Relaxed crystal structures

CsCoO2 (F-43m), relaxed in r2SCAN+U:
{"group": "F-43m", "cell": {"a": 8.468}, "sites": [["Cs", "4a", 0, 0, 0], ["Cs", "4c", 0.25, 0.25, 0.25], ["Co", "4b", 0.5, 0.5, 0.5], ["Co", "4d", 0.75, 0.75, 0.75], ["O", "16e", 0.6216, 0.6216, 0.6216]]}

CsCoO2 (I4122), relaxed in r2SCAN+U:
{"group": "I4_122", "cell": {"a": 6.004, "c": 8.32}, "sites": [["Cs", "4a", 0, 0, 0], ["Co", "4b", 0, 0, 0.5], ["O", "8f", 0.4875, 0.25, 0.125]]}

Ba2Co2O5 (C2), relaxed in r2SCAN+U:
{"group": "C2", "cell": {"a": 9.944, "b": 5.76, "c": 5.926, "beta": 123.54}, "sites": [["Ba", "2a", 0, 0, 0], ["Ba", "2b", 0, 0.4902, 0.5], ["Co", "4c", 0.2269, 0.5102, 0.183], ["O", "2a", 0, 0.5004, 0], ["O", "4c", 0.1766, 0.146, 0.5009], ["O", "4c", 0.2266, 0.7491, 0.9409]]}

Ba2Co2O5 (P21/c), relaxed in r2SCAN+U:
{"group": "P2_1/c", "cell": {"a": 5.943, "b": 5.761, "c": 9.9, "beta": 122.92}, "sites": [["Ba", "2a", 0, 0, 0], ["Ba", "2d", 0.5, 0.5, 0], ["Co", "4e", 0.1814, 0.5066, 0.2264], ["O", "2c", 0, 0.5, 0], ["O", "4e", 0.5028, 0.136, 0.1749], ["O", "4e", 0.9507, 0.7435, 0.2354]]}

Ba2Co2O5 (P21), relaxed in r2SCAN+U:
{"group": "P2_1", "cell": {"a": 5.883, "b": 5.739, "c": 8.157, "beta": 92.17}, "sites": [["Ba", "2a", 0.2241, 0, 0.2638], ["Ba", "2a", 0.242, 1.0057, 0.7433], ["Co", "2a", 0.2107, 0.4984, 0.0148], ["Co", "2a", 0.293, 0.4849, 0.4763], ["O", "2a", -0.0239, 0.2671, 0.0096], ["O", "2a", 0.053, 0.307, 0.5117], ["O", "2a", 0.288, 0.5024, 0.2341], ["O", "2a", 0.3573, 0.4647, 0.8327], ["O", "2a", 0.4623, 0.7468, 0.515]]}

Ba2Co2O5 (Ama2), relaxed in r2SCAN+U:
{"group": "Ama2", "cell": {"a": 9.495, "b": 10.153, "c": 5.784}, "sites": [["Ba", "4a", 0, 0, 0], ["Ba", "4b", 0.25, 0.1734, 0.4992], ["Co", "8c", 0.1076, 0.349, 0.9759], ["O", "4a", 0, 0, 0.5054], ["O", "4b", 0.25, 0.3625, 0.2032], ["O", "4b", 0.25, 0.4289, 0.7521], ["O", "8c", 0.0336, 0.2279, 0.7893]]}

BiCoO3 (Pcca), relaxed in r2SCAN+U:
{"group": "Pcca", "cell": {"a": 5.458, "b": 5.243, "c": 9.662}, "sites": [["Bi", "4e", 0.25, 0.5, 0.6143], ["Co", "4d", 0.25, 0, 0.3589], ["O", "4c", 0, 0.1438, 0.25], ["O", "8f", 0.4002, 0.2771, 0.4423]]}

CsCoO2 (C2/c), relaxed in r2SCAN+U:
{"group": "C2/c", "cell": {"a": 10.143, "b": 5.848, "c": 11.793, "beta": 124.24}, "sites": [["Cs", "8f", 0.3731, 0.0031, 0.5617], ["Co", "8f", 0.1259, -0.0048, 0.1886], ["O", "4a", 0, 0, 0], ["O", "4e", 0, 0.0746, 0.25], ["O", "8f", 0.2929, 0.2012, 0.2683]]}
